Relaxed point defects in AgAlZn6Te2S6 (Cm)

Each is one defect in a periodic cell, named by the atoms that it adds and removes. Nearby atoms may have rearranged, and its site needn't be the most stable one. Unless it was free, the lattice is the bulk crystal's, which may come from another functional.

One interstitial Ag atom (Ag4Al3S18Te6Zn18, charge +1), loosely relaxed in r2SCAN:
49
Lattice="-6.4599 -3.9768 -6.841 6.5288 -3.9768 -6.9059 -0.0345 -7.9537 6.8735" pbc="T T T"
S -0.795 -7.934 -11.181
S 2.532 -6.03 -10.292
Zn 0.174 -9.805 -10.237
Zn 0.123 -6.092 -10.089
S -0.773 -9.981 -8.106
Zn 3.385 -6.202 -8.087
Zn -3.134 -5.763 -8.146
S -0.777 -5.858 -8.01
Al -0.025 -11.852 -7.177
Te -3.879 -7.951 -6.89
S 2.498 -7.963 -6.944
Ag 6.321 -4.155 -6.804
Ag -0.038 -7.968 -6.686
Ag 1.132 -13.942 -5.723
Zn -3.418 -11.948 -4.7
Zn 3.113 -7.964 -4.711
Te 5.736 -7.948 -4.658
Zn -3.323 -4.025 -4.663
Te -0.786 -11.896 -4.637
Te -0.739 -3.977 -4.622
Zn 3.363 -11.895 -4.324
Zn -3.141 -7.975 -4.299
S -0.814 -7.957 -4.307
Zn 3.305 -3.996 -4.334
S 2.488 -9.874 -3.456
S 2.48 -6.043 -3.466
S -4.006 -10.024 -3.438
Zn 0.144 -6.101 -3.351
S -4.013 -5.91 -3.446
Zn 0.157 -9.795 -3.336
Zn -3.105 -10.177 -1.289
Zn 3.347 -9.709 -1.284
Zn 3.333 -6.19 -1.289
Zn -3.091 -5.626 -1.325
S -0.77 -10.035 -1.204
S 5.721 -9.816 -1.247
S -0.773 -5.883 -1.208
S -0.801 -2.161 -1.249
Al -0.04 -11.912 -0.235
Al -0.029 -4.011 -0.237
Te 2.578 -11.928 -0.059
S 2.48 -7.953 -0.094
Te -3.872 -7.885 -0.087
S -4.011 -11.931 -0.048
Ag -0.06 -7.964 0.167
S -0.844 -7.949 2.554
S 2.447 -9.882 3.403
Zn 0.106 -9.81 3.498
Zn 0.114 -6.088 3.51

One interstitial Zn atom (Ag3Al3S18Te6Zn19, charge +2), loosely relaxed in r2SCAN:
49
Lattice="-6.4599 -3.9768 -6.841 6.5288 -3.9768 -6.9059 -0.0345 -7.9537 6.8735" pbc="T T T"
S -0.765 -7.804 -11.332
Zn 0.144 -9.764 -10.155
Zn 0.147 -5.943 -10.181
S -0.819 -9.933 -8.095
Zn 3.355 -6.139 -8.129
S -0.862 -5.796 -8.086
Zn -3.22 -5.687 -8.15
Al -0.014 -11.768 -7.088
S 2.473 -7.887 -6.954
Te -3.927 -7.929 -6.912
Ag -0.06 -7.856 -6.734
Zn 0.096 -15.206 -6.579
Ag -5.888 -5.757 -5.876
Zn -3.413 -11.857 -4.689
Te 5.672 -7.971 -4.653
Zn 3.035 -7.885 -4.716
Te -0.802 -11.826 -4.621
Zn -3.371 -3.86 -4.585
Te -0.79 -3.906 -4.639
S -0.837 -7.891 -4.352
Zn 3.242 -3.889 -4.399
Zn 3.296 -11.841 -4.286
Zn -3.153 -7.898 -4.296
S 2.45 -5.938 -3.501
S 2.441 -13.893 -3.422
S -4.028 -9.942 -3.423
S 2.444 -9.787 -3.438
Zn 0.099 -6.03 -3.393
S -4.043 -5.829 -3.42
Zn 0.098 -9.716 -3.322
Zn -3.162 -10.042 -1.27
Zn 3.231 -9.642 -1.255
Zn 3.294 -6.177 -1.346
S -0.837 -9.976 -1.186
S 5.685 -9.733 -1.193
S -0.841 -5.94 -1.246
Zn -3.175 -5.665 -1.227
S -0.807 -2.11 -1.219
Al -0.109 -11.876 -0.258
Al -0.118 -4.085 -0.314
Te 2.524 -11.876 -0.078
S 2.437 -7.867 -0.072
S -4.16 -11.791 0.023
Te -3.936 -7.878 0.008
Ag -0.098 -7.947 0.224
S -0.899 -7.88 2.6
S 2.41 -9.799 3.394
Zn 0.072 -9.746 3.496
Zn 0.129 -6.075 3.539

One interstitial Zn atom (Ag3Al3S18Te6Zn19, charge +1, atomic moments summing to 0.6 μB), relaxed in r2SCAN:
49
Lattice="-6.4599 -3.9768 -6.841 6.5288 -3.9768 -6.9059 -0.0345 -7.9537 6.8735" pbc="T T T"
Zn -0.026 -7.959 -13.585
S -0.879 -7.83 -11.28
Zn 0.094 -9.716 -10.21
Zn 0.07 -5.972 -10.232
Zn 3.249 -6.12 -8.15
Zn -3.187 -5.614 -8.165
S -0.779 -10.042 -8.082
S -0.839 -5.777 -8.084
Al -0.02 -11.92 -7.093
Te -3.831 -7.978 -6.997
S 2.422 -7.866 -6.926
Ag -0.129 -7.904 -6.737
Ag -5.099 -5.903 -5.651
Zn -3.448 -11.835 -4.713
Zn 3.029 -7.878 -4.706
Zn -3.428 -3.82 -4.651
Te -0.825 -11.815 -4.631
Te 5.65 -7.923 -4.606
Te -0.836 -3.891 -4.633
Zn 3.267 -11.855 -4.331
Zn -3.163 -7.859 -4.294
S -0.841 -7.86 -4.311
Zn 3.22 -3.858 -4.33
S 2.376 -13.883 -3.454
S -4.086 -9.899 -3.485
S 2.419 -5.944 -3.484
S 2.45 -9.809 -3.445
Zn 0.115 -9.721 -3.341
Zn 0.072 -5.996 -3.327
S -4.008 -5.789 -3.298
Zn -3.134 -9.995 -1.363
Zn 3.359 -6.279 -1.383
Zn 3.31 -9.713 -1.268
S -0.811 -9.926 -1.209
S -0.788 -5.699 -1.17
S -0.917 -1.921 -1.216
S 5.717 -9.932 -1.117
Zn -3.122 -5.63 -1.109
Al -0.139 -11.837 -0.26
Al -0.049 -3.803 -0.208
S -4.091 -11.715 -0.111
S 2.445 -7.929 -0.111
Te 2.472 -11.872 -0.039
Te -3.946 -7.88 -0.015
Ag -0.102 -7.827 0.146
S -0.928 -7.861 2.528
S 2.347 -9.751 3.399
Zn 0.002 -9.708 3.492
Zn 0.042 -6.063 3.564

One interstitial Al atom (Ag3Al4S18Te6Zn18, charge +3), loosely relaxed in r2SCAN:
49
Lattice="-6.4599 -3.9768 -6.841 6.5288 -3.9768 -6.9059 -0.0345 -7.9537 6.8735" pbc="T T T"
S -0.73 -7.84 -11.506
Zn 0.132 -9.712 -10.162
Zn -3.186 -5.71 -8.226
S -0.793 -10.026 -8.101
Zn 3.308 -6.076 -8.128
S -0.845 -5.812 -8.14
Al 0.006 -11.887 -7.093
Te -3.818 -7.997 -7.004
S 2.47 -7.846 -6.968
Al -0.039 -15.774 -6.853
Ag -0.08 -7.89 -6.766
Ag -5.069 -6.058 -5.556
Zn -3.412 -11.842 -4.756
Te 5.685 -7.881 -4.663
Zn 3.022 -7.834 -4.75
Te -0.838 -3.889 -4.651
Te -0.805 -11.808 -4.649
Zn -3.408 -3.819 -4.531
S -0.809 -7.858 -4.355
Zn 3.243 -3.87 -4.434
Zn 3.307 -11.812 -4.328
Zn -3.104 -7.892 -4.253
S -4.05 -9.932 -3.48
S 2.469 -9.76 -3.49
S 2.459 -5.907 -3.525
Zn 0.097 -13.893 -3.399
S 2.437 -13.842 -3.426
Zn 0.121 -9.704 -3.356
Zn 0.104 -6.001 -3.383
S -3.994 -5.791 -3.275
Zn -3.16 -10.013 -1.351
Zn 3.348 -6.311 -1.435
Zn 3.236 -9.689 -1.306
S -0.849 -9.97 -1.228
S 5.723 -9.921 -1.17
S -0.779 -5.741 -1.23
Zn -3.094 -5.651 -1.075
S -0.759 -1.824 -1.131
Al -0.151 -11.873 -0.291
Al -0.018 -3.901 -0.268
Te 2.469 -11.853 -0.082
S 2.431 -7.914 -0.132
S -4.264 -11.825 -0.011
Te -3.927 -7.907 -0.009
Ag -0.112 -7.887 0.111
S -0.895 -7.853 2.506
S 2.401 -9.778 3.341
Zn 0.061 -9.701 3.421
Zn 0.098 -6.045 3.463

One interstitial Al atom (Ag3Al4S18Te6Zn18, charge +2, atomic moments summing to 0.6 μB), loosely relaxed in r2SCAN:
49
Lattice="-6.4599 -3.9768 -6.841 6.5288 -3.9768 -6.9059 -0.0345 -7.9537 6.8735" pbc="T T T"
S -0.838 -7.823 -11.401
Zn 0.093 -5.951 -10.275
Zn 0.102 -9.699 -10.186
Zn 3.248 -6.085 -8.169
Zn -3.182 -5.652 -8.22
S -0.776 -10.073 -8.088
S -0.836 -5.793 -8.131
Al 0.011 -11.954 -7.096
Te -3.819 -7.972 -7.032
S 2.448 -7.844 -6.959
Ag -0.106 -7.905 -6.767
Al -6.415 -4.094 -6.69
Ag -5.056 -6.032 -5.565
Zn -3.41 -11.837 -4.754
Zn 3.032 -7.846 -4.74
Te -0.838 -3.889 -4.662
Te -0.796 -11.797 -4.649
Te 5.67 -7.909 -4.616
Zn -3.424 -3.835 -4.622
Zn 3.287 -11.825 -4.351
Zn 3.213 -3.862 -4.401
Zn -3.13 -7.874 -4.292
S -0.821 -7.843 -4.343
S 2.4 -13.865 -3.477
S -4.067 -9.911 -3.516
S 2.478 -9.777 -3.464
S 2.441 -5.922 -3.509
Zn 0.135 -9.692 -3.36
Zn 0.091 -5.986 -3.351
S -3.99 -5.78 -3.282
Zn -3.13 -9.978 -1.398
Zn 3.361 -6.297 -1.416
Zn 3.328 -9.721 -1.287
S -0.812 -9.933 -1.238
S -0.765 -5.687 -1.197
S -0.869 -1.858 -1.229
S 5.783 -10.044 -1.076
Zn -3.084 -5.623 -1.09
Al -0.145 -11.848 -0.298
Al -0.03 -3.804 -0.232
Te 2.469 -11.862 -0.077
S -4.122 -11.72 -0.133
S 2.466 -7.939 -0.141
Te -3.92 -7.88 -0.033
Ag -0.079 -7.84 0.104
S -0.908 -7.85 2.489
S 2.376 -9.758 3.346
Zn 0.038 -9.697 3.41
Zn 0.073 -6.075 3.537

S in place of one Ag atom (Ag2Al3S19Te6Zn18, charge +3), loosely relaxed in r2SCAN:
48
Lattice="-6.4599 -3.9768 -6.841 6.5288 -3.9768 -6.9059 -0.0345 -7.9537 6.8735" pbc="T T T"
S 0.292 -7.938 -13.377
S -0.367 -7.946 -11.461
Zn 0.275 -9.96 -10.224
S 2.579 -5.962 -10.247
S -0.798 -9.929 -8.166
Zn -3.137 -5.946 -8.226
S -0.809 -5.897 -8.168
Zn 3.392 -6.233 -8.073
Al -0.057 -11.806 -7.164
S 2.482 -7.963 -6.917
Te -3.928 -7.969 -6.846
Ag -0.046 -7.948 -6.734
S -4.171 -3.982 -6.632
Zn -3.414 -11.907 -4.718
Te -0.808 -11.912 -4.67
Zn 3.037 -7.961 -4.687
Te 5.665 -7.943 -4.674
Te -0.806 -4.016 -4.667
S -0.832 -7.977 -4.361
Zn -3.383 -3.982 -4.381
Zn 2.641 -3.988 -4.406
Zn 3.349 -11.879 -4.317
Zn -3.132 -7.981 -4.277
S -4.072 -10.019 -3.454
S 2.423 -9.875 -3.453
Zn 0.253 -13.872 -3.364
Zn 0.085 -9.813 -3.352
S 2.391 -6.042 -3.44
Zn 0.037 -6.15 -3.31
S -3.965 -5.967 -3.336
Zn -3.171 -9.996 -1.357
Zn 3.314 -9.662 -1.321
S 5.654 -9.691 -1.297
Zn 3.321 -6.171 -1.296
S -0.817 -2.226 -1.258
S -0.866 -10.073 -1.212
S -0.827 -5.957 -1.171
Zn -3.148 -5.762 -1.151
Al -0.101 -11.964 -0.299
Al -0.081 -4.077 -0.247
Te 2.543 -11.916 -0.114
S 2.465 -7.935 -0.097
Te -3.981 -7.973 0.029
Ag -0.063 -8.037 0.146
S -0.869 -7.924 2.529
S 2.364 -9.839 3.395
Zn 0 -9.788 3.492
Zn 0.062 -6.081 3.522

S in place of one Ag atom (Ag2Al3S19Te6Zn18, charge +1), loosely relaxed in r2SCAN:
48
Lattice="-6.4599 -3.9768 -6.841 6.5288 -3.9768 -6.9059 -0.0345 -7.9537 6.8735" pbc="T T T"
S -0.841 -7.977 -11.08
S 2.446 -6.033 -10.281
Zn 0.129 -9.863 -10.211
Zn 0.097 -6.108 -10.142
Zn -3.265 -5.791 -8.197
S -0.797 -10.055 -8.069
Zn 3.417 -6.268 -8.139
S -0.901 -5.832 -8.039
Al 0.032 -11.859 -7.061
Te -3.937 -7.973 -6.911
S 2.463 -7.98 -6.94
Te 2.586 -4.039 -6.918
Ag -0.08 -7.932 -6.753
S 0.298 -15.172 -6.658
Zn -3.379 -11.97 -4.701
Zn 3.071 -7.968 -4.706
Te 5.69 -7.994 -4.657
Te -0.773 -11.956 -4.609
Zn -3.466 -3.954 -4.584
Te -0.857 -4.007 -4.645
Zn 3.303 -11.959 -4.308
S -0.852 -7.98 -4.345
Zn -3.178 -7.946 -4.339
Zn 3.299 -4.003 -4.322
S -4.008 -10.026 -3.477
S 2.421 -6.043 -3.471
S 2.47 -9.903 -3.442
Zn 0.11 -9.819 -3.361
Zn 0.073 -6.125 -3.353
S -4.063 -5.917 -3.43
Zn -3.131 -10.055 -1.324
S 5.85 -9.826 -1.266
Zn 3.309 -6.212 -1.313
Zn -3.173 -5.734 -1.252
S -0.805 -10.044 -1.207
Zn 3.233 -9.8 -1.249
S -0.823 -5.938 -1.199
S -0.807 -2.154 -1.188
Al -0.104 -4.035 -0.272
Al -0.086 -11.937 -0.241
S -4.157 -11.814 -0.07
S 2.5 -7.983 -0.093
Te -3.908 -7.938 0.001
Ag -0.047 -7.988 0.182
S -0.893 -8.006 2.558
S 2.362 -9.894 3.361
Zn 0.138 -6.15 3.36
Zn 0.012 -9.869 3.556

S in place of one Ag atom (Ag2Al3S19Te6Zn18, charge +2, atomic moments summing to 0.7 μB), relaxed in r2SCAN:
48
Lattice="-6.4599 -3.9768 -6.841 6.5288 -3.9768 -6.9059 -0.0345 -7.9537 6.8735" pbc="T T T"
S -0.294 -7.952 -11.422
S 2.57 -5.968 -10.254
Zn 0.263 -5.936 -10.251
Zn 0.279 -9.956 -10.231
S -0.785 -9.938 -8.169
S -0.826 -5.888 -8.173
Zn 3.385 -6.238 -8.074
Zn -3.183 -5.841 -8.123
Al -0.076 -11.838 -7.188
Te -3.929 -7.978 -6.865
S 2.461 -7.972 -6.932
Ag -0.071 -7.927 -6.74
S -4.018 -3.977 -6.668
S -6.147 -3.911 -6.422
Zn -3.421 -11.912 -4.71
Te -0.815 -11.914 -4.682
Zn 3.049 -7.975 -4.708
Te 5.67 -7.934 -4.698
Te -0.746 -4.009 -4.666
S -0.855 -7.985 -4.365
Zn -3.327 -3.983 -4.371
Zn 2.555 -3.976 -4.378
Zn 3.335 -11.882 -4.319
Zn -3.161 -8.003 -4.282
S 2.416 -9.872 -3.454
S -4.071 -10.034 -3.418
Zn 0.076 -9.817 -3.355
S 2.398 -6.06 -3.443
Zn 0.046 -6.173 -3.314
S -3.948 -5.971 -3.344
Zn -3.221 -10.077 -1.264
Zn 3.308 -9.659 -1.315
S 5.628 -9.698 -1.347
Zn 3.33 -6.175 -1.293
S -0.834 -2.213 -1.281
S -0.885 -10.084 -1.219
S -0.813 -5.949 -1.178
Zn -3.14 -5.768 -1.153
Al -0.09 -11.968 -0.318
Al -0.085 -4.048 -0.276
Te 2.546 -11.919 -0.094
S 2.448 -7.931 -0.094
Te -3.999 -7.964 0.025
Ag -0.08 -8.05 0.129
S -0.886 -7.922 2.505
S 2.367 -9.825 3.438
Zn 0.006 -9.756 3.498
Zn 0.052 -6.075 3.482

S in place of one Zn atom (Ag3Al3S19Te6Zn17, charge +2), loosely relaxed in r2SCAN:
48
Lattice="-6.4599 -3.9768 -6.841 6.5288 -3.9768 -6.9059 -0.0345 -7.9537 6.8735" pbc="T T T"
S -0.791 -7.955 -11.162
S 2.453 -6.008 -10.319
Zn 0.12 -9.825 -10.188
Zn 0.102 -6.079 -10.176
Zn 3.358 -6.184 -8.154
S -0.749 -10.042 -8.038
S -3.293 -5.546 -7.955
S -0.606 -5.958 -7.947
Al -0.037 -11.958 -7.098
S 2.541 -7.963 -6.951
Te -3.911 -7.829 -6.912
S -4.081 -4.019 -6.883
Ag 0.052 -8.024 -6.652
Ag 6.248 -3.966 -6.745
Zn -3.423 -11.932 -4.764
Zn 3.082 -7.966 -4.708
Te 5.715 -7.938 -4.661
Te -0.816 -11.954 -4.615
Te -0.832 -4.011 -4.634
Zn -3.392 -4.005 -4.404
Zn 3.333 -4.002 -4.366
Zn 3.298 -11.913 -4.34
S -0.821 -7.966 -4.293
Zn -3.113 -7.929 -4.195
S -4.053 -10.006 -3.496
S 2.445 -9.874 -3.477
S 2.451 -6.016 -3.501
Zn 0.112 -9.844 -3.357
S -4.06 -5.942 -3.352
Zn 0.113 -6.104 -3.325
Zn -3.128 -10.115 -1.371
Zn 3.414 -6.217 -1.41
S 5.688 -9.846 -1.256
Zn 3.317 -9.661 -1.32
S -0.81 -2.047 -1.255
S -0.817 -10.083 -1.208
S -0.774 -5.865 -1.179
Zn -3.132 -5.778 -1.19
Al -0.163 -3.928 -0.261
Al -0.033 -11.933 -0.223
S 2.438 -7.858 -0.154
Te 2.575 -11.897 -0.077
Te -3.948 -8.029 -0.019
Ag -0.097 -8.001 0.148
S -0.913 -7.919 2.515
S 2.291 -9.912 3.171
Zn -0.012 -9.796 3.431
Zn 0.056 -6.089 3.502

S in place of one Zn atom (Ag3Al3S19Te6Zn17, charge +1, atomic moments summing to 0.7 μB), relaxed in r2SCAN:
48
Lattice="-6.4599 -3.9768 -6.841 6.5288 -3.9768 -6.9059 -0.0345 -7.9537 6.8735" pbc="T T T"
S -0.807 -7.958 -11.185
S 2.494 -5.998 -10.332
Zn 0.137 -9.797 -10.202
Zn 0.146 -6.092 -10.223
Zn 3.368 -6.176 -8.163
S -0.738 -10.015 -8.047
S -0.546 -5.982 -8.048
S -3.422 -5.546 -7.738
Al -0.043 -11.938 -7.111
S 2.554 -7.958 -6.953
Te -3.944 -7.842 -6.832
Ag 6.199 -3.986 -6.773
S -4.189 -3.934 -6.735
Ag 0.03 -7.988 -6.631
Zn -3.418 -11.96 -4.769
Zn 3.076 -7.963 -4.708
Te -0.805 -4.034 -4.678
Te -0.805 -11.951 -4.632
Te 5.702 -7.935 -4.643
Zn -3.365 -3.976 -4.47
Zn 3.314 -3.963 -4.369
Zn 3.313 -11.909 -4.343
S -0.833 -7.971 -4.276
Zn -3.134 -7.937 -4.173
S -4.038 -10.031 -3.463
S 2.437 -9.872 -3.479
S 2.453 -6.007 -3.496
S -4.042 -5.911 -3.357
Zn 0.098 -9.852 -3.344
Zn 0.11 -6.091 -3.338
Zn 3.427 -6.213 -1.414
Zn -3.141 -10.169 -1.317
S 5.675 -9.822 -1.265
Zn 3.309 -9.659 -1.318
S -0.795 -2.075 -1.29
S -0.821 -10.12 -1.195
S -0.77 -5.873 -1.182
Zn -3.124 -5.764 -1.198
Al -0.009 -12.01 -0.275
S 2.439 -7.842 -0.161
Al -0.172 -3.938 -0.248
Te 2.601 -11.898 -0.097
Te -3.95 -8.019 -0.029
Ag -0.102 -8.026 0.138
S -0.899 -7.919 2.518
S 2.314 -9.901 3.13
Zn 0.039 -9.822 3.386
Zn 0.073 -6.09 3.507

S in place of one Al atom (Ag3Al2S19Te6Zn18, charge +1), loosely relaxed in r2SCAN:
48
Lattice="-6.4599 -3.9768 -6.841 6.5288 -3.9768 -6.9059 -0.0345 -7.9537 6.8735" pbc="T T T"
S -0.811 -7.931 -11.222
Zn 0.198 -9.742 -10.259
S 2.481 -6.042 -10.337
Zn 0.141 -6.077 -10.238
S -0.747 -10.076 -8.149
Zn 3.266 -6.207 -8.141
S -0.763 -5.842 -8.095
Zn -3.136 -5.733 -8.115
Al -0.007 -11.933 -7.139
S 2.358 -7.944 -6.953
Te -3.651 -7.97 -6.81
Ag -0.322 -7.969 -6.713
Zn 3.036 -7.947 -4.76
Zn -3.416 -11.941 -4.682
Te -0.788 -11.914 -4.653
Te 5.72 -7.945 -4.697
Zn -3.422 -3.985 -4.685
Te -0.799 -3.98 -4.612
Zn 3.296 -11.947 -4.325
Zn 3.309 -3.968 -4.33
Zn -3.145 -7.955 -4.215
S -0.805 -7.935 -4.235
S 2.487 -9.867 -3.477
S -4.025 -10.015 -3.42
S 2.491 -6.031 -3.45
S -4.012 -5.893 -3.405
Zn 0.146 -9.828 -3.341
Zn 0.158 -6.057 -3.342
S 5.677 -9.809 -1.296
Zn 3.311 -9.702 -1.29
Zn 3.342 -6.217 -1.271
Zn -3.166 -10.2 -1.243
S -0.812 -10.056 -1.21
S -0.857 -5.903 -1.169
Zn -3.248 -5.714 -1.199
S -0.891 -2.031 -1.208
S -0.129 -3.98 -0.342
Al -0.055 -11.93 -0.237
Te 2.564 -11.921 -0.053
S 2.441 -7.953 -0.08
S -4.061 -11.942 -0.044
Te -3.923 -7.972 -0.021
Ag 6.381 -11.862 0.085
Ag -0.093 -8.032 0.173
S -0.89 -7.964 2.563
S 2.417 -9.878 3.432
Zn 0.081 -9.821 3.502
Zn 0.119 -6.142 3.512

S in place of one Al atom (Ag3Al2S19Te6Zn18, charge +2, atomic moments summing to 0.7 μB), loosely relaxed in r2SCAN:
48
Lattice="-6.4599 -3.9768 -6.841 6.5288 -3.9768 -6.9059 -0.0345 -7.9537 6.8735" pbc="T T T"
S -0.793 -7.924 -11.252
S 2.494 -6.042 -10.354
Zn 0.191 -9.735 -10.29
Zn 0.16 -6.062 -10.285
S -0.731 -10.121 -8.18
Zn 3.134 -6.241 -8.135
S -0.72 -5.811 -8.13
Zn -3.087 -5.674 -8.14
Al 0.022 -11.957 -7.123
S 2.253 -7.95 -6.895
Te -3.4 -7.954 -6.823
Ag 6.411 -3.987 -6.833
Ag -0.442 -7.965 -6.726
Zn -3.41 -11.937 -4.688
Te -0.785 -11.896 -4.659
Zn 2.981 -7.962 -4.708
Te 5.674 -7.952 -4.696
Zn -3.412 -3.973 -4.704
Te -0.791 -3.983 -4.653
Zn 3.31 -11.942 -4.313
Zn 3.338 -3.955 -4.324
Zn -3.156 -7.959 -4.173
S -0.799 -7.923 -4.189
S 2.481 -9.886 -3.452
S -4.024 -10.017 -3.417
Zn 0.189 -6.022 -3.39
S 2.5 -6.009 -3.446
S -4.021 -5.884 -3.427
Zn 0.149 -9.839 -3.313
S 5.684 -9.827 -1.279
Zn 3.312 -9.704 -1.276
Zn 3.354 -6.257 -1.29
Zn -3.141 -10.207 -1.249
S -0.792 -10.015 -1.183
Zn -3.402 -5.707 -1.191
S -0.901 -5.731 -1.157
S -0.92 -2.225 -1.18
Al -0.017 -11.903 -0.254
S -0.159 -3.98 -0.322
S -4.067 -11.939 -0.054
S 2.426 -7.952 -0.078
Te 2.59 -11.929 -0.044
Te -3.895 -7.987 -0.009
Ag -0.111 -7.95 0.188
S -0.88 -7.985 2.603
S 2.435 -9.877 3.435
Zn 0.12 -9.857 3.456
Zn 0.127 -6.155 3.533

Te in place of one Ag atom (Ag2Al3S18Te7Zn18, charge +3), relaxed in r2SCAN:
48
Lattice="-6.4599 -3.9768 -6.841 6.5288 -3.9768 -6.9059 -0.0345 -7.9537 6.8735" pbc="T T T"
S -0.733 -7.957 -11.163
S 2.52 -5.999 -10.296
Zn 0.236 -9.942 -10.166
Zn 0.212 -5.953 -10.173
Zn -3.198 -5.82 -8.157
S -0.787 -9.972 -8.097
Zn 3.319 -6.245 -8.123
S -0.826 -5.857 -8.088
Al 0.039 -11.778 -7.078
Te -3.866 -7.967 -6.851
S 2.477 -7.97 -6.93
S -4.243 -3.979 -6.804
Te 6.216 -3.965 -6.828
Ag -0.057 -7.921 -6.712
Zn -3.381 -11.947 -4.718
Zn 3.037 -7.961 -4.695
Te 5.67 -7.94 -4.66
Te -0.824 -4.029 -4.681
Te -0.781 -11.904 -4.635
Zn -3.437 -3.986 -4.514
Zn 3.331 -11.891 -4.312
Zn -3.12 -7.974 -4.273
S -0.815 -7.958 -4.325
Zn 3.2 -4.01 -4.337
S -4.015 -10.036 -3.454
S 2.451 -6.029 -3.451
S 2.437 -9.876 -3.447
S -3.999 -5.937 -3.383
Zn 0.095 -9.793 -3.317
Zn 0.107 -6.125 -3.321
Zn -3.219 -10.097 -1.294
Zn 3.258 -9.655 -1.301
S 5.705 -9.64 -1.345
Zn 3.32 -6.198 -1.286
S -0.785 -2.281 -1.309
S -0.867 -10.069 -1.182
S -0.806 -5.913 -1.193
Zn -3.142 -5.727 -1.206
Al -0.081 -11.937 -0.27
Al 0.007 -4.116 -0.19
Te 2.601 -11.923 -0.062
S 2.438 -7.934 -0.079
Te -3.908 -7.952 0.013
Ag -0.1 -8.004 0.159
S -0.874 -7.94 2.569
S 2.425 -9.887 3.386
Zn 0.091 -9.836 3.355
Zn 0.145 -6.074 3.385

Te in place of one Ag atom (Ag2Al3S18Te7Zn18, charge +1), relaxed in r2SCAN:
48
Lattice="-6.4599 -3.9768 -6.841 6.5288 -3.9768 -6.9059 -0.0345 -7.9537 6.8735" pbc="T T T"
S -0.87 -7.947 -11.003
S 2.471 -6.045 -10.318
Zn 0.157 -9.887 -10.205
Zn 0.146 -6.027 -10.133
Zn 3.41 -6.267 -8.164
Zn -3.155 -5.854 -8.178
S -0.796 -9.976 -8.081
S -0.806 -5.85 -8.03
Al -0.018 -11.82 -7.101
S 2.477 -7.982 -6.96
Te -3.924 -8.001 -6.896
S -3.932 -4.014 -6.909
Te 2.622 -4.016 -6.944
Ag -0.045 -7.933 -6.707
Te 0.146 -15.214 -6.486
Zn -3.412 -11.948 -4.687
Zn 3.069 -7.983 -4.728
Te 5.693 -7.948 -4.714
Te -0.799 -11.928 -4.625
Zn -3.365 -3.987 -4.583
Te -0.772 -4.008 -4.646
Zn 3.297 -11.954 -4.327
Zn -3.184 -7.967 -4.316
S -0.861 -7.962 -4.335
Zn 3.207 -4.015 -4.336
S 2.42 -9.899 -3.48
S 2.434 -6.07 -3.466
S -4.039 -10.025 -3.436
Zn 0.076 -9.803 -3.351
S -4.046 -5.922 -3.428
Zn 0.089 -6.13 -3.334
S 5.626 -9.614 -1.419
Zn -3.137 -10.135 -1.281
Zn 3.202 -9.73 -1.299
Zn 3.314 -6.22 -1.297
S -0.818 -2.241 -1.26
S -0.806 -10.054 -1.195
S -0.826 -5.977 -1.197
Zn -3.166 -5.755 -1.246
Al -0.08 -4.074 -0.306
Al -0.049 -11.931 -0.238
S 2.446 -7.963 -0.076
Te -3.947 -7.971 -0.017
Ag -0.089 -8.005 0.207
S -0.899 -7.989 2.577
S 2.397 -9.891 3.388
Zn 0.102 -6.097 3.352
Zn 0.051 -9.853 3.532

Te in place of one Ag atom (Ag2Al3S18Te7Zn18, charge +2, atomic moments summing to 0.7 μB), relaxed in r2SCAN:
48
Lattice="-6.4599 -3.9768 -6.841 6.5288 -3.9768 -6.9059 -0.0345 -7.9537 6.8735" pbc="T T T"
S -0.843 -7.992 -11.002
S 2.482 -6.044 -10.308
Zn 0.192 -9.935 -10.161
Zn 0.164 -6.047 -10.12
Zn -3.154 -5.853 -8.178
S -0.799 -9.984 -8.066
Zn 3.372 -6.218 -8.14
S -0.808 -5.834 -8.027
Al -0.006 -11.819 -7.103
S 2.476 -7.965 -6.972
Te -3.909 -7.988 -6.887
S -3.979 -4.006 -6.871
Ag -0.044 -7.917 -6.704
Te 0.035 -15.434 -6.553
Zn -3.392 -11.962 -4.708
Zn 3.04 -7.988 -4.738
Te 5.672 -7.945 -4.688
Te -0.783 -11.967 -4.636
Te -0.779 -4.005 -4.633
Zn -3.363 -4.003 -4.538
Zn 3.3 -11.952 -4.329
Zn -3.169 -7.992 -4.307
S -0.85 -7.97 -4.329
Zn 3.199 -4.022 -4.332
S 2.426 -9.906 -3.485
S 2.436 -6.069 -3.471
S -4.029 -10.049 -3.446
Zn 0.085 -9.82 -3.359
S -4.03 -5.946 -3.42
Zn 0.094 -6.134 -3.327
S 5.646 -9.644 -1.421
Zn -3.152 -10.114 -1.288
Zn 3.202 -9.703 -1.315
Zn 3.305 -6.219 -1.302
S -0.804 -2.161 -1.253
S -0.821 -10.04 -1.203
S -0.825 -5.895 -1.201
Zn -3.169 -5.744 -1.244
Al -0.054 -4.03 -0.257
Al -0.062 -11.902 -0.234
Te 2.577 -11.937 -0.06
S 2.438 -7.956 -0.083
Te -3.939 -7.963 -0.016
Ag -0.102 -7.961 0.159
S -0.898 -7.978 2.544
Zn 0.116 -6.103 3.33
S 2.411 -9.894 3.388
Zn 0.072 -9.824 3.485
